Relaxed structures: P63/mmc Co(0001) on F-43m ZnS(111)A

9 cells of Co(0001) on 4 of ZnS(111)A, with [1-210] along [10-1]; the film is strained by +2.6% and +2.6% in the plane and −2.9% along its normal. The learned potential PET-MAD placed the film on the substrate, for up to three pairs of terminations. DFT then relaxed up to 6 Å on each side of the interface, with the rest of the substrate held and the rest of the film rigid, and the same atoms of each slab alone.

The interface (Co54S32Zn32), relaxed in r2SCAN+rVV10:
118
Lattice="7.595 0 0 -3.7975 6.5775 0 0 0 48" pbc="T T F"
S 1.9 1.062 6.6
S -0.032 4.409 6.603
S 3.834 4.409 6.601
Zn 0.385 2.419 7.534
Zn 3.415 2.419 7.532
Zn 1.9 5.043 7.533
Zn -1.897 5.488 7.475
S -0.017 2.185 9.798
S 3.81 2.186 9.797
S -1.898 5.483 9.82
S 1.898 5.5 9.797
Zn -1.901 3.311 10.576
Zn 1.896 3.291 10.589
Zn -3.78 6.568 10.577
Zn -0.018 6.57 10.576
S 0 0 12.905
S 3.798 0 12.905
S -1.899 3.289 12.905
S 1.899 3.289 12.905
Zn 1.899 1.096 13.681
Zn 5.696 1.096 13.681
Zn 0 4.385 13.681
Zn 3.797 4.385 13.681
S 1.899 1.096 16.006
S 5.696 1.096 16.006
S 0 4.385 16.006
S 3.797 4.385 16.006
Zn 0 2.192 16.781
Zn 3.797 2.192 16.781
Zn -1.899 5.481 16.781
Zn 1.899 5.481 16.781
S 0 2.192 19.107
S 3.797 2.192 19.107
S -1.899 5.481 19.107
S 1.899 5.481 19.107
Zn 0 0 19.882
Zn 3.798 0 19.882
Zn -1.899 3.289 19.882
Zn 1.899 3.289 19.882
S 0 0 22.207
S 3.798 0 22.207
S -1.899 3.289 22.207
S 1.899 3.289 22.207
Zn 1.899 1.096 22.983
Zn 5.696 1.096 22.983
Zn 0 4.385 22.983
Zn 3.797 4.385 22.983
S 1.908 1.1 25.287
S 5.686 1.1 25.288
S -0.001 4.383 25.314
S 3.796 4.371 25.287
Zn 0 2.171 26.046
Zn -1.917 5.489 26.043
Zn 1.915 5.488 26.046
Zn 3.797 2.19 26.063
S -0.001 2.101 28.34
S -1.982 5.525 28.338
S 1.973 5.523 28.34
S 3.795 2.191 28.422
Zn 3.793 0.006 29.198
Zn 1.905 3.282 29.213
Zn 5.686 3.283 29.198
Zn 3.792 6.577 29.386
S -0.009 4.386 30.33
Co -0.013 1.421 31.659
Co 2.531 1.471 31.699
Co 5.039 1.471 31.701
Co 3.785 3.644 31.699
Co -2.582 5.871 31.661
Co 2.557 5.872 31.659
Co -1.335 3.625 31.791
Co 1.312 3.623 31.792
Co -0.013 5.915 31.791
Co 1.261 0.738 33.587
Co 6.312 0.737 33.588
Co 3.786 0.756 33.647
Co -0.011 2.904 33.647
Co 2.541 2.914 33.647
Co 5.032 2.914 33.647
Co -1.294 5.128 33.648
Co 1.273 5.129 33.647
Co 3.786 5.11 33.587
Co -0.011 1.458 35.647
Co -2.548 5.852 35.647
Co 2.526 5.852 35.647
Co 2.513 1.459 35.664
Co 5.059 1.46 35.663
Co -1.276 3.656 35.657
Co 1.255 3.656 35.657
Co 3.787 3.665 35.664
Co -0.01 5.848 35.657
Co 1.254 0.733 37.596
Co 3.786 0.733 37.596
Co 6.318 0.733 37.596
Co -0.012 2.926 37.596
Co 2.52 2.926 37.596
Co 5.052 2.926 37.596
Co -1.277 5.118 37.596
Co 1.254 5.118 37.596
Co 3.786 5.118 37.596
Co -0.012 1.464 39.538
Co 2.52 1.464 39.538
Co 5.052 1.464 39.538
Co -1.277 3.657 39.538
Co 1.254 3.657 39.538
Co 3.786 3.657 39.538
Co -2.543 5.849 39.538
Co -0.012 5.849 39.538
Co 2.52 5.849 39.538
Co 1.254 0.733 41.481
Co 3.786 0.733 41.481
Co 6.318 0.733 41.481
Co -0.012 2.926 41.481
Co 2.52 2.926 41.481
Co 5.052 2.926 41.481
Co -1.277 5.118 41.481
Co 1.254 5.118 41.481
Co 3.786 5.118 41.481

The strained slab of P63/mmc Co(0001) alone (Co54), relaxed in r2SCAN+rVV10:
54
Lattice="7.595 0 0 -3.7975 6.5775 0 0 0 23.04" pbc="T T F"
Co -0.012 1.465 6.642
Co 2.52 1.465 6.642
Co 5.051 1.465 6.642
Co -1.278 3.657 6.642
Co 1.254 3.657 6.642
Co 3.785 3.657 6.642
Co -2.544 5.85 6.642
Co -0.012 5.85 6.642
Co 2.52 5.85 6.642
Co 1.253 0.734 8.529
Co 3.785 0.734 8.529
Co 6.317 0.734 8.529
Co -0.012 2.927 8.529
Co 2.519 2.927 8.529
Co 5.051 2.927 8.529
Co -1.278 5.119 8.529
Co 1.253 5.119 8.529
Co 3.785 5.119 8.529
Co -0.01 1.463 10.557
Co 2.522 1.463 10.557
Co 5.054 1.463 10.557
Co -1.276 3.656 10.557
Co 1.256 3.656 10.557
Co 3.788 3.656 10.557
Co -2.541 5.848 10.557
Co -0.01 5.848 10.557
Co 2.522 5.848 10.557
Co 1.254 0.734 12.492
Co 3.786 0.734 12.492
Co 6.317 0.734 12.492
Co -0.012 2.926 12.492
Co 2.52 2.926 12.492
Co 5.052 2.926 12.492
Co -1.278 5.119 12.492
Co 1.254 5.119 12.492
Co 3.786 5.119 12.492
Co -0.012 1.464 14.434
Co 2.52 1.464 14.434
Co 5.052 1.464 14.434
Co -1.278 3.657 14.434
Co 1.254 3.657 14.434
Co 3.786 3.657 14.434
Co -2.543 5.849 14.434
Co -0.012 5.849 14.434
Co 2.52 5.849 14.434
Co 1.254 0.734 16.377
Co 3.786 0.734 16.377
Co 6.317 0.734 16.377
Co -0.012 2.926 16.377
Co 2.52 2.926 16.377
Co 5.052 2.926 16.377
Co -1.278 5.119 16.377
Co 1.254 5.119 16.377
Co 3.786 5.119 16.377

The interface (Co54S32Zn32), relaxed in r2SCAN+rVV10:
118
Lattice="7.595 0 0 -3.7975 6.5775 0 0 0 48" pbc="T T F"
Zn -0.002 6.574 6.75
S 3.798 4.388 7.483
S 1.969 1.057 7.568
S 5.622 1.058 7.56
S 0.003 4.468 7.58
Zn -0.002 2.191 8.151
Zn 3.796 2.352 8.463
Zn -2.036 5.405 8.468
Zn 2.04 5.409 8.466
S 0 2.194 10.558
S 3.797 2.2 10.761
S -1.904 5.479 10.767
S 1.905 5.481 10.764
Zn 0.001 0.033 11.478
Zn 3.798 0.003 11.484
Zn -1.873 3.274 11.476
Zn 1.873 3.276 11.476
S 0 0 13.803
S 3.798 0 13.803
S -1.899 3.289 13.803
S 1.899 3.289 13.803
Zn 1.899 1.096 14.578
Zn 5.696 1.096 14.578
Zn 0 4.385 14.578
Zn 3.797 4.385 14.578
S 1.899 1.096 16.903
S 5.696 1.096 16.903
S 0 4.385 16.903
S 3.797 4.385 16.903
Zn 0 2.192 17.679
Zn 3.797 2.192 17.679
Zn -1.899 5.481 17.679
Zn 1.899 5.481 17.679
S 0 2.192 20.004
S 3.797 2.192 20.004
S -1.899 5.481 20.004
S 1.899 5.481 20.004
Zn 0 0 20.779
Zn 3.798 0 20.779
Zn -1.899 3.289 20.779
Zn 1.899 3.289 20.779
S 0 0 23.105
S 3.798 0 23.105
S -1.899 3.289 23.105
S 1.899 3.289 23.105
Zn 1.899 1.096 23.88
Zn 5.696 1.096 23.88
Zn 0 4.385 23.88
Zn 3.797 4.385 23.88
S 1.86 1.09 26.163
S 5.739 1.091 26.163
S 0.002 4.392 26.224
S 3.8 4.435 26.158
Zn 3.8 2.2 26.648
Zn 0.003 2.197 27.023
Zn -1.901 5.496 26.984
Zn 1.906 5.496 26.984
S 3.803 2.227 28.933
S -2.064 5.648 29.312
S 2.082 5.651 29.311
S 0.007 2.093 29.365
Zn 3.806 0.005 29.615
Zn -1.906 3.372 29.611
Zn 1.916 3.376 29.611
Co 3.809 2.33 31.497
Co 2.502 0.118 31.705
Co 5.118 0.117 31.702
Co 0.013 0.153 31.705
Co -1.204 2.317 31.705
Co 1.229 2.317 31.706
Co 0.012 4.534 31.743
Co -2.514 4.582 31.681
Co 2.537 4.582 31.681
Co 3.81 0.901 33.525
Co 2.563 3.066 33.521
Co 5.058 3.066 33.519
Co 1.273 0.879 33.592
Co 6.346 0.879 33.589
Co 0.012 3.081 33.599
Co -1.254 5.263 33.593
Co 1.278 5.263 33.593
Co 3.81 5.268 33.578
Co 0.009 0.159 35.607
Co 2.549 0.163 35.593
Co 5.065 0.163 35.593
Co -1.264 2.356 35.592
Co 1.283 2.356 35.592
Co 3.807 2.353 35.589
Co -2.523 4.538 35.592
Co 0.009 4.547 35.614
Co 2.542 4.538 35.592
Co 1.278 0.89 37.534
Co 3.809 0.89 37.534
Co 6.341 0.89 37.534
Co 0.012 3.082 37.534
Co 2.543 3.082 37.534
Co 5.075 3.082 37.534
Co -1.254 5.275 37.534
Co 1.278 5.275 37.534
Co 3.809 5.275 37.534
Co 0.012 0.159 39.477
Co 2.543 0.159 39.477
Co 5.075 0.159 39.477
Co -1.254 2.351 39.477
Co 1.278 2.351 39.477
Co 3.809 2.351 39.477
Co -2.52 4.544 39.477
Co 0.012 4.544 39.477
Co 2.543 4.544 39.477
Co 1.278 0.89 41.42
Co 3.809 0.89 41.42
Co 6.341 0.89 41.42
Co 0.012 3.082 41.42
Co 2.543 3.082 41.42
Co 5.075 3.082 41.42
Co -1.254 5.275 41.42
Co 1.278 5.275 41.42
Co 3.809 5.275 41.42
